Relaxed structures from a DFT study of the reaction Si3H8(g) → Si2H5* + SiH3* (dissociative adsorption) at the two atoms of one dimer (bare Ge and bare Ge) on otherwise H-covered Ge(001)-2×1

They can include metastable forms and reference structures, such as a clean host or a free molecule. Learned potentials proposed many of the starting structures, and made any amorphous part.

A slab (Ge112H54Si3), relaxed in r2SCAN+rVV10 with the first 64 atoms held:
169
Lattice="16.001 0 0 0 16.001 0 0 0 27.5" pbc="T T F"
H 2 0.829 6
H 6 0.829 6
H 10.001 0.829 6
H 14.001 0.829 6
H 2 3.171 6
H 6 3.171 6
H 10.001 3.171 6
H 14.001 3.171 6
H 2 4.829 6
H 6 4.829 6
H 10.001 4.829 6
H 14.001 4.829 6
H 2 7.171 6
H 6 7.171 6
H 10.001 7.171 6
H 14.001 7.171 6
H 2 8.83 6
H 6 8.83 6
H 10.001 8.83 6
H 14.001 8.83 6
H 2 11.172 6
H 6 11.172 6
H 10.001 11.172 6
H 14.001 11.172 6
H 2 12.83 6
H 6 12.83 6
H 10.001 12.83 6
H 14.001 12.83 6
H 2 15.172 6
H 6 15.172 6
H 10.001 15.172 6
H 14.001 15.172 6
Ge 2 2 7
Ge 6 2 7
Ge 10.001 2 7
Ge 14.001 2 7
Ge 2 6 7
Ge 6 6 7
Ge 10.001 6 7
Ge 14.001 6 7
Ge 2 10.001 7
Ge 6 10.001 7
Ge 10.001 10.001 7
Ge 14.001 10.001 7
Ge 2 14.001 7
Ge 6 14.001 7
Ge 10.001 14.001 7
Ge 14.001 14.001 7
Ge 0 2 8.414
Ge 4 2 8.414
Ge 8.001 2 8.414
Ge 12.001 2 8.414
Ge 0 6 8.414
Ge 4 6 8.414
Ge 8.001 6 8.414
Ge 12.001 6 8.414
Ge 0 10.001 8.414
Ge 4 10.001 8.414
Ge 8.001 10.001 8.414
Ge 12.001 10.001 8.414
Ge 0 14.001 8.414
Ge 4 14.001 8.414
Ge 8.001 14.001 8.414
Ge 12.001 14.001 8.414
Ge 4.032 -0.001 9.822
Ge 7.971 0 9.822
Ge 12.037 -0.001 9.82
Ge 15.972 0 9.821
Ge 4.027 4.001 9.822
Ge 7.965 4.001 9.823
Ge 12.029 4.003 9.826
Ge 15.963 4.002 9.825
Ge 4.028 8 9.822
Ge 7.973 8 9.822
Ge 12.043 7.999 9.822
Ge 15.967 8 9.823
Ge 4.028 12.001 9.821
Ge 7.967 12.001 9.822
Ge 12.034 12 9.822
Ge 15.965 12 9.824
Ge 10.006 -0.001 11.142
Ge 1.996 4 11.149
Ge 1.999 8 11.15
Ge 10.008 8.001 11.144
Ge 1.998 12.001 11.148
Ge 9.998 12.006 11.146
Ge 2.001 0 11.15
Ge 9.992 4.002 11.154
Ge 14.005 0 11.319
Ge 5.996 3.997 11.319
Ge 13.995 4.008 11.329
Ge 6.002 7.999 11.314
Ge 14.007 7.999 11.331
Ge 5.997 12.004 11.317
Ge 13.999 11.994 11.327
Ge 6.001 15.999 11.319
Ge 2 2.001 12.513
Ge 10.011 1.996 12.505
Ge 1.998 6 12.513
Ge 10.04 6.013 12.528
Ge 2 10.001 12.512
Ge 10.048 9.997 12.51
Ge 2.001 14 12.513
Ge 10.008 14.004 12.509
Ge 5.999 1.997 12.781
Ge 14.002 2 12.78
Ge 5.987 6.004 12.778
Ge 13.979 6.003 12.803
Ge 5.989 9.997 12.771
Ge 13.984 9.999 12.797
Ge 6.002 14 12.785
Ge 14.003 14.001 12.779
Ge 0.118 2 14.072
Ge 3.882 2 14.074
Ge 8.124 1.988 14.053
Ge 11.888 2.006 14.072
Ge 0.11 5.999 14.066
Ge 3.876 5.999 14.081
Ge 8.097 5.965 14.086
Ge 11.883 6.1 14.141
Ge 11.887 9.903 14.127
Ge 0.112 10.002 14.063
Ge 3.88 10 14.078
Ge 8.11 10.033 14.055
Ge 0.118 13.999 14.071
Ge 3.883 14 14.073
Ge 8.126 13.999 14.067
Ge 11.889 13.995 14.07
Ge 9.101 8.004 14.984
Ge 0.752 -0.001 15.332
Ge 3.247 -0.001 15.334
Ge 11.257 -0.001 15.328
Ge 0.749 4.002 15.332
Ge 3.245 3.997 15.339
Ge 8.792 3.97 15.319
Ge 11.286 4.026 15.321
Ge 0.737 8.001 15.324
Ge 3.228 8.001 15.331
Ge 0.751 11.997 15.331
Ge 3.247 12.002 15.336
Ge 8.796 12.008 15.325
Ge 11.29 11.971 15.313
Ge 8.761 15.998 15.329
Ge 11.487 8.009 15.745
H 6.118 6.093 16.513
H 5.989 9.687 16.533
H 8.201 3.957 16.739
H 3.784 0 16.776
H 8.219 0.004 16.77
H 11.786 0.001 16.773
H 0.215 4 16.775
H 3.783 4 16.781
H 11.773 3.982 16.78
H 0.208 8.001 16.769
H 3.744 8.003 16.782
H 0.216 11.997 16.773
H 3.785 11.998 16.778
H 8.222 11.978 16.753
H 11.785 12.011 16.77
H 0.218 15.999 16.774
H 8.177 9.261 17.444
Si 6.717 9.031 17.652
Si 6.348 6.724 17.842
H 9.441 6.063 17.981
H 5.152 6.473 18.69
Si 8.274 5.901 18.888
H 6.338 9.688 18.931
H 8.158 4.479 19.296
H 8.512 6.728 20.101

A slab (Ge112H54Si3), relaxed in r2SCAN+rVV10 with the first 64 atoms held:
169
Lattice="16.001 0 0 0 16.001 0 0 0 27.5" pbc="T T F"
H 2 0.829 6
H 6 0.829 6
H 10.001 0.829 6
H 14.001 0.829 6
H 2 3.171 6
H 6 3.171 6
H 10.001 3.171 6
H 14.001 3.171 6
H 2 4.829 6
H 6 4.829 6
H 10.001 4.829 6
H 14.001 4.829 6
H 2 7.171 6
H 6 7.171 6
H 10.001 7.171 6
H 14.001 7.171 6
H 2 8.83 6
H 6 8.83 6
H 10.001 8.83 6
H 14.001 8.83 6
H 2 11.172 6
H 6 11.172 6
H 10.001 11.172 6
H 14.001 11.172 6
H 2 12.83 6
H 6 12.83 6
H 10.001 12.83 6
H 14.001 12.83 6
H 2 15.172 6
H 6 15.172 6
H 10.001 15.172 6
H 14.001 15.172 6
Ge 2 2 7
Ge 6 2 7
Ge 10.001 2 7
Ge 14.001 2 7
Ge 2 6 7
Ge 6 6 7
Ge 10.001 6 7
Ge 14.001 6 7
Ge 2 10.001 7
Ge 6 10.001 7
Ge 10.001 10.001 7
Ge 14.001 10.001 7
Ge 2 14.001 7
Ge 6 14.001 7
Ge 10.001 14.001 7
Ge 14.001 14.001 7
Ge 0 2 8.414
Ge 4 2 8.414
Ge 8.001 2 8.414
Ge 12.001 2 8.414
Ge 0 6 8.414
Ge 4 6 8.414
Ge 8.001 6 8.414
Ge 12.001 6 8.414
Ge 0 10.001 8.414
Ge 4 10.001 8.414
Ge 8.001 10.001 8.414
Ge 12.001 10.001 8.414
Ge 0 14.001 8.414
Ge 4 14.001 8.414
Ge 8.001 14.001 8.414
Ge 12.001 14.001 8.414
Ge 4.032 0 9.823
Ge 7.972 0 9.823
Ge 12.035 0 9.821
Ge 15.97 0 9.821
Ge 4.027 4 9.82
Ge 7.971 4.001 9.823
Ge 12.035 4 9.823
Ge 15.964 4.001 9.824
Ge 4.027 8.001 9.821
Ge 7.974 8.001 9.821
Ge 12.039 8 9.824
Ge 15.965 8.001 9.823
Ge 4.027 12.001 9.821
Ge 7.971 12 9.824
Ge 12.034 12 9.824
Ge 15.964 12 9.824
Ge 2 0 11.149
Ge 10.004 0 11.147
Ge 1.997 4.001 11.149
Ge 10.003 3.998 11.15
Ge 1.997 8 11.148
Ge 10.004 8 11.148
Ge 1.997 12.001 11.148
Ge 10.002 12.001 11.153
Ge 6.002 0 11.32
Ge 14.004 0.001 11.319
Ge 5.997 3.994 11.313
Ge 13.998 4.009 11.329
Ge 6.001 8.001 11.31
Ge 14.004 8.001 11.33
Ge 5.998 12.007 11.314
Ge 13.998 11.993 11.329
Ge 1.999 2.001 12.512
Ge 10.009 1.998 12.511
Ge 1.995 6.001 12.513
Ge 10.037 6.002 12.517
Ge 1.995 10.001 12.511
Ge 10.042 9.995 12.521
Ge 1.999 14.001 12.512
Ge 10.006 14.003 12.512
Ge 6.001 2 12.783
Ge 13.999 2.001 12.781
Ge 5.985 6 12.765
Ge 13.976 6.005 12.801
Ge 5.986 10.001 12.767
Ge 13.977 9.997 12.8
Ge 6.002 14.001 12.784
Ge 14.001 14.001 12.778
Ge 8.105 5.959 14.046
Ge 8.106 10.047 14.05
Ge 0.117 2.001 14.071
Ge 3.882 1.999 14.07
Ge 8.124 1.998 14.065
Ge 11.887 2.01 14.077
Ge 0.109 6.002 14.068
Ge 3.879 6 14.072
Ge 11.877 6.109 14.132
Ge 11.882 9.892 14.137
Ge 0.11 10 14.067
Ge 3.878 10.003 14.07
Ge 0.116 14.001 14.071
Ge 3.882 14.002 14.071
Ge 8.123 14.004 14.071
Ge 11.888 13.996 14.07
Ge 9.023 8.002 15.044
Ge 0.752 0 15.331
Ge 3.247 0 15.332
Ge 8.761 0.002 15.332
Ge 11.257 0 15.33
Ge 0.75 4.004 15.33
Ge 3.246 3.999 15.331
Ge 8.785 3.988 15.328
Ge 11.282 4.037 15.316
Ge 0.748 8.001 15.33
Ge 3.244 8.002 15.329
Ge 0.749 11.998 15.33
Ge 3.245 12.003 15.332
Ge 8.793 12.014 15.334
Ge 11.291 11.971 15.311
Ge 11.472 7.999 15.752
H 7.985 8.107 16.653
H 0.219 -0.001 16.775
H 3.784 0.001 16.774
H 8.22 0.002 16.773
H 0.22 4 16.775
H 3.783 3.999 16.774
H 8.211 3.992 16.758
H 11.774 4.002 16.776
H 0.221 8.001 16.776
H 3.785 8.005 16.772
H 0.219 12 16.774
H 3.784 11.999 16.774
H 8.222 11.989 16.765
H 11.793 12.025 16.767
H 11.785 15.998 16.776
H 9.13 6.286 17.756
Si 8.427 7.564 18.034
H 10.107 10.248 17.985
H 5.561 6.224 18.238
Si 6.349 7.184 19.049
Si 9.805 9.202 18.99
H 5.623 8.474 19.158
H 11.049 8.577 19.494
H 9.067 9.814 20.127
H 6.57 6.626 20.408

A slab (Ge112H54Si3), relaxed in r2SCAN+rVV10 with the first 64 atoms held:
169
Lattice="16.001 0 0 0 16.001 0 0 0 27.5" pbc="T T F"
H 2 0.829 6
H 6 0.829 6
H 10.001 0.829 6
H 14.001 0.829 6
H 2 3.171 6
H 6 3.171 6
H 10.001 3.171 6
H 14.001 3.171 6
H 2 4.829 6
H 6 4.829 6
H 10.001 4.829 6
H 14.001 4.829 6
H 2 7.171 6
H 6 7.171 6
H 10.001 7.171 6
H 14.001 7.171 6
H 2 8.83 6
H 6 8.83 6
H 10.001 8.83 6
H 14.001 8.83 6
H 2 11.172 6
H 6 11.172 6
H 10.001 11.172 6
H 14.001 11.172 6
H 2 12.83 6
H 6 12.83 6
H 10.001 12.83 6
H 14.001 12.83 6
H 2 15.172 6
H 6 15.172 6
H 10.001 15.172 6
H 14.001 15.172 6
Ge 2 2 7
Ge 6 2 7
Ge 10.001 2 7
Ge 14.001 2 7
Ge 2 6 7
Ge 6 6 7
Ge 10.001 6 7
Ge 14.001 6 7
Ge 2 10.001 7
Ge 6 10.001 7
Ge 10.001 10.001 7
Ge 14.001 10.001 7
Ge 2 14.001 7
Ge 6 14.001 7
Ge 10.001 14.001 7
Ge 14.001 14.001 7
Ge 0 2 8.414
Ge 4 2 8.414
Ge 8.001 2 8.414
Ge 12.001 2 8.414
Ge 0 6 8.414
Ge 4 6 8.414
Ge 8.001 6 8.414
Ge 12.001 6 8.414
Ge 0 10.001 8.414
Ge 4 10.001 8.414
Ge 8.001 10.001 8.414
Ge 12.001 10.001 8.414
Ge 0 14.001 8.414
Ge 4 14.001 8.414
Ge 8.001 14.001 8.414
Ge 12.001 14.001 8.414
Ge 4.031 0 9.823
Ge 7.971 0 9.822
Ge 12.035 0.001 9.82
Ge 15.971 0 9.821
Ge 4.026 3.999 9.82
Ge 7.97 4.001 9.823
Ge 12.033 4 9.823
Ge 15.962 4.001 9.825
Ge 4.026 8.001 9.821
Ge 7.974 8.001 9.821
Ge 12.04 8 9.823
Ge 15.964 8.001 9.823
Ge 4.027 12.001 9.821
Ge 7.972 11.999 9.824
Ge 12.034 12 9.823
Ge 15.964 11.999 9.825
Ge 2 -0.001 11.149
Ge 10.004 0.003 11.145
Ge 1.996 4 11.148
Ge 1.997 8.001 11.148
Ge 10.006 8.001 11.145
Ge 1.997 12 11.149
Ge 10.001 4 11.152
Ge 10.004 11.999 11.153
Ge 6.002 0.002 11.319
Ge 14.004 0.001 11.318
Ge 5.997 3.993 11.313
Ge 13.996 4.009 11.33
Ge 6.001 8.001 11.309
Ge 14.004 8.001 11.331
Ge 5.998 12.004 11.315
Ge 13.997 11.99 11.331
Ge 1.998 2 12.511
Ge 10.006 1.999 12.513
Ge 1.993 6 12.511
Ge 10.041 6.008 12.517
Ge 1.997 9.999 12.513
Ge 10.044 9.993 12.521
Ge 1.999 14 12.512
Ge 10.009 14.005 12.506
Ge 6.001 2 12.785
Ge 13.999 2 12.779
Ge 5.982 6 12.763
Ge 13.972 6.006 12.802
Ge 5.986 9.998 12.769
Ge 13.973 9.995 12.806
Ge 5.997 14.002 12.779
Ge 14.001 14.001 12.777
Ge 8.103 5.956 14.04
Ge 8.11 10.026 14.047
Ge 0.115 2.001 14.07
Ge 3.881 1.999 14.07
Ge 8.123 1.999 14.072
Ge 11.886 2.009 14.074
Ge 0.107 6.001 14.066
Ge 3.876 5.998 14.07
Ge 11.876 6.114 14.138
Ge 11.877 9.882 14.146
Ge 0.11 9.999 14.067
Ge 3.88 9.999 14.075
Ge 0.117 14 14.071
Ge 3.882 14.001 14.071
Ge 8.121 14.01 14.058
Ge 11.888 13.997 14.068
Ge 9.032 7.985 15.049
Ge 0.751 0 15.33
Ge 3.247 0 15.332
Ge 11.257 0 15.329
Ge 0.748 4.003 15.329
Ge 3.244 3.998 15.331
Ge 8.789 3.993 15.33
Ge 11.285 4.036 15.312
Ge 0.747 7.999 15.33
Ge 3.242 7.998 15.332
Ge 0.751 11.997 15.33
Ge 3.247 12.001 15.333
Ge 8.793 12.014 15.303
Ge 11.29 11.971 15.308
Ge 8.761 15.999 15.333
Ge 11.473 7.993 15.781
H 8.207 12.004 16.733
H 0.218 -0.001 16.774
H 3.784 0 16.773
H 0.218 4 16.773
H 3.783 4.003 16.773
H 8.222 4.026 16.761
H 11.776 3.992 16.771
H 8.027 7.83 16.751
H 0.218 7.998 16.775
H 3.781 7.995 16.775
H 0.22 11.999 16.775
H 3.786 11.999 16.776
H 11.777 12.034 16.768
H 8.219 15.991 16.773
H 11.785 15.997 16.775
H 6.382 9.582 16.902
Si 7.334 8.797 17.724
H 10.088 10.283 17.821
H 6.586 7.901 18.642
Si 8.985 10.061 18.791
H 6.751 12.323 18.965
H 8.987 13.217 19.183
Si 8.093 12.095 19.557
H 9.509 9.242 19.916
H 7.957 12.052 21.036

A slab (Ge112H54Si3), relaxed in r2SCAN+rVV10 with the first 64 atoms held:
169
Lattice="16.001 0 0 0 16.001 0 0 0 27.5" pbc="T T F"
H 2 0.829 6
H 6 0.829 6
H 10.001 0.829 6
H 14.001 0.829 6
H 2 3.171 6
H 6 3.171 6
H 10.001 3.171 6
H 14.001 3.171 6
H 2 4.829 6
H 6 4.829 6
H 10.001 4.829 6
H 14.001 4.829 6
H 2 7.171 6
H 6 7.171 6
H 10.001 7.171 6
H 14.001 7.171 6
H 2 8.83 6
H 6 8.83 6
H 10.001 8.83 6
H 14.001 8.83 6
H 2 11.172 6
H 6 11.172 6
H 10.001 11.172 6
H 14.001 11.172 6
H 2 12.83 6
H 6 12.83 6
H 10.001 12.83 6
H 14.001 12.83 6
H 2 15.172 6
H 6 15.172 6
H 10.001 15.172 6
H 14.001 15.172 6
Ge 2 2 7
Ge 6 2 7
Ge 10.001 2 7
Ge 14.001 2 7
Ge 2 6 7
Ge 6 6 7
Ge 10.001 6 7
Ge 14.001 6 7
Ge 2 10.001 7
Ge 6 10.001 7
Ge 10.001 10.001 7
Ge 14.001 10.001 7
Ge 2 14.001 7
Ge 6 14.001 7
Ge 10.001 14.001 7
Ge 14.001 14.001 7
Ge 0 2 8.414
Ge 4 2 8.414
Ge 8.001 2 8.414
Ge 12.001 2 8.414
Ge 0 6 8.414
Ge 4 6 8.414
Ge 8.001 6 8.414
Ge 12.001 6 8.414
Ge 0 10.001 8.414
Ge 4 10.001 8.414
Ge 8.001 10.001 8.414
Ge 12.001 10.001 8.414
Ge 0 14.001 8.414
Ge 4 14.001 8.414
Ge 8.001 14.001 8.414
Ge 12.001 14.001 8.414
Ge 4.031 0 9.822
Ge 7.969 0 9.821
Ge 12.032 0 9.822
Ge 15.97 0 9.822
Ge 4.032 4.001 9.824
Ge 7.97 4.001 9.823
Ge 12.033 4 9.822
Ge 15.971 4.001 9.823
Ge 4.03 8 9.823
Ge 7.968 8 9.821
Ge 12.033 8 9.822
Ge 15.97 8 9.823
Ge 4.032 12 9.823
Ge 7.967 12.002 9.821
Ge 12.032 12.001 9.821
Ge 15.97 12.001 9.822
Ge 2 0 11.149
Ge 10 -0.001 11.147
Ge 10.002 4.001 11.149
Ge 10 8 11.145
Ge 2 12 11.15
Ge 9.998 12.005 11.144
Ge 2.001 4.001 11.151
Ge 2 7.999 11.152
Ge 6 -0.002 11.319
Ge 14.001 0 11.32
Ge 6.002 4.002 11.323
Ge 14.002 4.001 11.321
Ge 5.999 8.001 11.32
Ge 14.002 7.998 11.32
Ge 6.001 11.999 11.323
Ge 14.001 12.002 11.318
Ge 2.001 2 12.512
Ge 9.999 1.999 12.508
Ge 1.999 6 12.517
Ge 10.005 6.003 12.51
Ge 2 10 12.514
Ge 9.994 10.002 12.501
Ge 1.999 14 12.512
Ge 10 14.001 12.512
Ge 6.001 1.998 12.78
Ge 14.002 2.001 12.782
Ge 6.002 6.005 12.785
Ge 14.003 5.999 12.787
Ge 6.001 9.998 12.787
Ge 14 10.001 12.776
Ge 6 14 12.784
Ge 14 14.001 12.781
Ge 11.876 9.994 14.05
Ge 0.119 2 14.072
Ge 3.884 1.998 14.07
Ge 8.117 1.999 14.068
Ge 11.881 1.997 14.066
Ge 0.117 5.997 14.081
Ge 3.884 6.002 14.075
Ge 8.126 6.01 14.069
Ge 11.883 6.006 14.073
Ge 0.114 10.002 14.069
Ge 3.881 10 14.077
Ge 8.124 9.993 14.072
Ge 0.116 14.001 14.071
Ge 3.881 14 14.072
Ge 8.119 13.999 14.073
Ge 11.882 13.998 14.071
Ge 0.752 -0.001 15.332
Ge 3.248 -0.001 15.332
Ge 8.753 0 15.332
Ge 11.248 -0.001 15.331
Ge 0.76 3.996 15.337
Ge 3.255 3.998 15.332
Ge 8.748 4.002 15.325
Ge 11.241 3.998 15.323
Ge 0.748 8.003 15.332
Ge 3.242 8 15.338
Ge 0.747 12.001 15.332
Ge 3.243 12.002 15.335
Ge 8.757 11.997 15.331
Ge 11.252 11.991 15.324
Ge 8.759 8 15.362
Ge 11.268 8.007 15.359
H 14.235 5.832 16.682
H 0.216 -0.001 16.774
H 3.783 0 16.775
H 8.218 0.002 16.774
H 11.785 0.004 16.773
H 0.237 3.984 16.784
H 3.791 3.997 16.774
H 8.215 3.999 16.769
H 11.765 3.984 16.768
H 0.216 8.016 16.777
H 3.764 8 16.785
H 0.209 11.999 16.774
H 3.775 12.006 16.779
H 8.224 12 16.774
H 11.789 11.991 16.766
Si 12.283 8.175 17.519
H 13.095 9.424 17.512
H 6.449 7.879 17.564
Si 7.932 7.973 17.587
Si 13.679 6.347 17.962
H 8.481 6.801 18.316
H 8.33 9.213 18.3
H 12.915 5.258 18.62
H 11.254 8.314 18.586
H 14.807 6.741 18.846

A slab (Ge112H54Si3), relaxed in r2SCAN+rVV10 with the first 64 atoms held:
169
Lattice="16.001 0 0 0 16.001 0 0 0 27.5" pbc="T T F"
H 2 0.829 6
H 6 0.829 6
H 10.001 0.829 6
H 14.001 0.829 6
H 2 3.171 6
H 6 3.171 6
H 10.001 3.171 6
H 14.001 3.171 6
H 2 4.829 6
H 6 4.829 6
H 10.001 4.829 6
H 14.001 4.829 6
H 2 7.171 6
H 6 7.171 6
H 10.001 7.171 6
H 14.001 7.171 6
H 2 8.83 6
H 6 8.83 6
H 10.001 8.83 6
H 14.001 8.83 6
H 2 11.172 6
H 6 11.172 6
H 10.001 11.172 6
H 14.001 11.172 6
H 2 12.83 6
H 6 12.83 6
H 10.001 12.83 6
H 14.001 12.83 6
H 2 15.172 6
H 6 15.172 6
H 10.001 15.172 6
H 14.001 15.172 6
Ge 2 2 7
Ge 6 2 7
Ge 10.001 2 7
Ge 14.001 2 7
Ge 2 6 7
Ge 6 6 7
Ge 10.001 6 7
Ge 14.001 6 7
Ge 2 10.001 7
Ge 6 10.001 7
Ge 10.001 10.001 7
Ge 14.001 10.001 7
Ge 2 14.001 7
Ge 6 14.001 7
Ge 10.001 14.001 7
Ge 14.001 14.001 7
Ge 0 2 8.414
Ge 4 2 8.414
Ge 8.001 2 8.414
Ge 12.001 2 8.414
Ge 0 6 8.414
Ge 4 6 8.414
Ge 8.001 6 8.414
Ge 12.001 6 8.414
Ge 0 10.001 8.414
Ge 4 10.001 8.414
Ge 8.001 10.001 8.414
Ge 12.001 10.001 8.414
Ge 0 14.001 8.414
Ge 4 14.001 8.414
Ge 8.001 14.001 8.414
Ge 12.001 14.001 8.414
Ge 4.031 0 9.822
Ge 7.97 0 9.823
Ge 12.033 0 9.822
Ge 15.97 0 9.823
Ge 4.031 4 9.823
Ge 7.967 3.999 9.821
Ge 12.033 4 9.821
Ge 15.97 4 9.822
Ge 4.031 8.001 9.823
Ge 7.968 8.001 9.822
Ge 12.032 8.001 9.822
Ge 15.97 8.001 9.822
Ge 4.032 12 9.823
Ge 7.969 12.001 9.823
Ge 12.032 12 9.823
Ge 15.97 12.001 9.822
Ge 2 0 11.15
Ge 10.002 0.001 11.148
Ge 10 3.995 11.143
Ge 10 8.002 11.146
Ge 2.001 12 11.15
Ge 10.001 12 11.15
Ge 2 4.001 11.15
Ge 2 8 11.15
Ge 6 0.001 11.32
Ge 14.001 0.001 11.321
Ge 6 4.001 11.321
Ge 14.001 4 11.32
Ge 6 8.001 11.321
Ge 14.001 8.001 11.319
Ge 6.001 11.999 11.323
Ge 14.001 12.002 11.32
Ge 2 2.001 12.513
Ge 10.002 2 12.512
Ge 1.999 6.001 12.515
Ge 9.998 5.997 12.499
Ge 2 10 12.514
Ge 10.001 9.999 12.513
Ge 2 14.001 12.513
Ge 10.003 14.002 12.51
Ge 6.001 2.001 12.782
Ge 14 2.001 12.783
Ge 6 6.002 12.783
Ge 14 6.001 12.78
Ge 6.001 9.998 12.787
Ge 14.001 10.001 12.782
Ge 6 14.001 12.781
Ge 14.001 14.001 12.783
Ge 0.118 2.001 14.072
Ge 3.882 2.001 14.072
Ge 8.12 2.002 14.07
Ge 11.883 2.003 14.074
Ge 0.115 6.001 14.074
Ge 3.882 6.001 14.075
Ge 8.124 6.006 14.063
Ge 11.874 6.007 14.055
Ge 0.117 10.001 14.073
Ge 3.882 10 14.075
Ge 8.123 9.996 14.077
Ge 11.883 9.997 14.071
Ge 0.118 14.001 14.072
Ge 3.883 14.001 14.072
Ge 8.12 14.004 14.066
Ge 11.883 14 14.072
Ge 0.752 0 15.333
Ge 3.248 0 15.333
Ge 8.753 0.001 15.331
Ge 11.249 0.001 15.332
Ge 0.751 4.001 15.334
Ge 3.247 4.001 15.334
Ge 8.752 4.005 15.328
Ge 11.248 4.01 15.327
Ge 0.749 8.001 15.335
Ge 3.244 8.001 15.337
Ge 0.752 12.001 15.334
Ge 3.248 12.001 15.334
Ge 8.754 12.005 15.327
Ge 11.25 11.999 15.334
Ge 8.753 7.997 15.358
Ge 11.263 7.998 15.353
H 0.217 -0.001 16.775
H 3.783 0.001 16.775
H 11.783 0 16.775
H 0.216 3.999 16.776
H 3.783 4.001 16.777
H 8.215 3.998 16.77
H 11.783 4.019 16.77
H 0.216 8.003 16.778
H 3.771 8.002 16.782
H 0.215 12 16.776
H 3.783 12.002 16.777
H 8.208 12.019 16.765
H 11.783 12.008 16.777
H 8.217 15.999 16.773
H 13.377 6.954 17.504
Si 12.234 7.905 17.527
Si 7.967 7.908 17.601
H 6.478 7.954 17.607
H 12.728 9.241 17.946
H 8.385 6.596 18.168
H 10.064 10.209 18.221
H 11.241 7.427 18.526
Si 8.855 9.655 18.887
H 7.86 10.748 19.036
H 9.246 9.172 20.236

A slab (Ge112H54Si3), relaxed in r2SCAN+rVV10 with the first 64 atoms held:
169
Lattice="16.001 0 0 0 16.001 0 0 0 27.5" pbc="T T F"
H 2 0.829 6
H 6 0.829 6
H 10.001 0.829 6
H 14.001 0.829 6
H 2 3.171 6
H 6 3.171 6
H 10.001 3.171 6
H 14.001 3.171 6
H 2 4.829 6
H 6 4.829 6
H 10.001 4.829 6
H 14.001 4.829 6
H 2 7.171 6
H 6 7.171 6
H 10.001 7.171 6
H 14.001 7.171 6
H 2 8.83 6
H 6 8.83 6
H 10.001 8.83 6
H 14.001 8.83 6
H 2 11.172 6
H 6 11.172 6
H 10.001 11.172 6
H 14.001 11.172 6
H 2 12.83 6
H 6 12.83 6
H 10.001 12.83 6
H 14.001 12.83 6
H 2 15.172 6
H 6 15.172 6
H 10.001 15.172 6
H 14.001 15.172 6
Ge 2 2 7
Ge 6 2 7
Ge 10.001 2 7
Ge 14.001 2 7
Ge 2 6 7
Ge 6 6 7
Ge 10.001 6 7
Ge 14.001 6 7
Ge 2 10.001 7
Ge 6 10.001 7
Ge 10.001 10.001 7
Ge 14.001 10.001 7
Ge 2 14.001 7
Ge 6 14.001 7
Ge 10.001 14.001 7
Ge 14.001 14.001 7
Ge 0 2 8.414
Ge 4 2 8.414
Ge 8.001 2 8.414
Ge 12.001 2 8.414
Ge 0 6 8.414
Ge 4 6 8.414
Ge 8.001 6 8.414
Ge 12.001 6 8.414
Ge 0 10.001 8.414
Ge 4 10.001 8.414
Ge 8.001 10.001 8.414
Ge 12.001 10.001 8.414
Ge 0 14.001 8.414
Ge 4 14.001 8.414
Ge 8.001 14.001 8.414
Ge 12.001 14.001 8.414
Ge 4.031 0 9.823
Ge 7.968 0 9.822
Ge 12.032 0 9.822
Ge 15.97 0 9.822
Ge 4.031 4 9.822
Ge 7.969 4.001 9.822
Ge 12.032 4 9.823
Ge 15.969 4.001 9.823
Ge 4.031 8 9.822
Ge 7.969 8 9.822
Ge 12.033 8 9.822
Ge 15.97 8 9.823
Ge 4.031 12 9.823
Ge 7.968 12.001 9.821
Ge 12.034 12.001 9.821
Ge 15.97 12 9.823
Ge 2 0 11.149
Ge 9.999 -0.001 11.148
Ge 2 4 11.15
Ge 10.001 4 11.149
Ge 10.002 7.999 11.147
Ge 10.001 12.005 11.143
Ge 2 8.001 11.15
Ge 2 11.999 11.151
Ge 6 0 11.32
Ge 14.001 -0.001 11.32
Ge 6 3.999 11.32
Ge 14 4.002 11.323
Ge 6 8 11.319
Ge 14.001 8 11.321
Ge 6 12.001 11.32
Ge 14.001 12 11.321
Ge 2 2 12.512
Ge 9.999 1.999 12.509
Ge 2 6 12.514
Ge 10.001 6.001 12.512
Ge 2.001 9.999 12.516
Ge 10.003 10.004 12.5
Ge 2 14 12.512
Ge 9.999 14.001 12.512
Ge 6.001 2 12.782
Ge 14.001 1.999 12.781
Ge 6 6 12.781
Ge 13.999 6.003 12.787
Ge 6.001 10 12.781
Ge 14.001 9.999 12.784
Ge 6.001 14 12.783
Ge 14.001 14 12.783
Ge 0.118 2 14.072
Ge 3.882 1.999 14.072
Ge 8.119 2.001 14.071
Ge 11.881 1.997 14.065
Ge 0.118 6.001 14.075
Ge 3.883 5.999 14.072
Ge 8.12 6.005 14.069
Ge 11.878 6.006 14.078
Ge 0.118 9.999 14.076
Ge 3.885 10 14.074
Ge 8.126 9.995 14.056
Ge 11.877 9.996 14.064
Ge 0.118 14 14.072
Ge 3.883 14 14.071
Ge 8.118 13.999 14.073
Ge 11.881 13.999 14.07
Ge 0.753 -0.001 15.333
Ge 3.248 -0.001 15.332
Ge 8.753 0 15.332
Ge 11.248 -0.001 15.331
Ge 0.753 3.999 15.334
Ge 3.249 3.999 15.333
Ge 8.751 4.003 15.333
Ge 11.247 3.996 15.327
Ge 0.755 7.999 15.337
Ge 3.251 7.999 15.335
Ge 0.754 12.001 15.334
Ge 3.25 12 15.333
Ge 8.753 11.992 15.327
Ge 11.248 11.997 15.329
Ge 8.738 8.003 15.352
Ge 11.248 8.004 15.36
H 0.217 -0.001 16.775
H 3.784 0 16.775
H 8.218 0.001 16.775
H 11.785 0.003 16.772
H 0.218 3.998 16.777
H 3.785 4 16.775
H 8.214 3.994 16.775
H 11.795 3.982 16.764
H 0.226 7.995 16.781
H 3.784 7.998 16.778
H 0.221 12.003 16.778
H 3.785 12.002 16.776
H 8.216 11.983 16.771
H 11.785 12.005 16.771
Si 7.761 8.074 17.524
H 6.593 8.994 17.495
H 13.526 7.998 17.598
Si 12.039 8.075 17.601
H 7.304 6.724 17.94
H 9.936 5.768 18.176
H 11.649 9.389 18.181
H 8.736 8.58 18.526
Si 11.119 6.336 18.877
H 12.113 5.252 19.076
H 10.678 6.836 20.205
